Relaxed crystal structures

NaNi2O4 (P2/m), relaxed in r2SCAN:
{"group": "P2/m", "cell": {"a": 4.865, "b": 2.855, "c": 5.719, "beta": 107.12}, "sites": [["Na", "1a", 0, 0, 0], ["Ni", "1f", 0, 0.5, 0.5], ["Ni", "1g", 0.5, 0, 0.5], ["O", "2m", 0.2189, 0, 0.6744], ["O", "2n", 0.2567, 0.5, 0.3156]]}
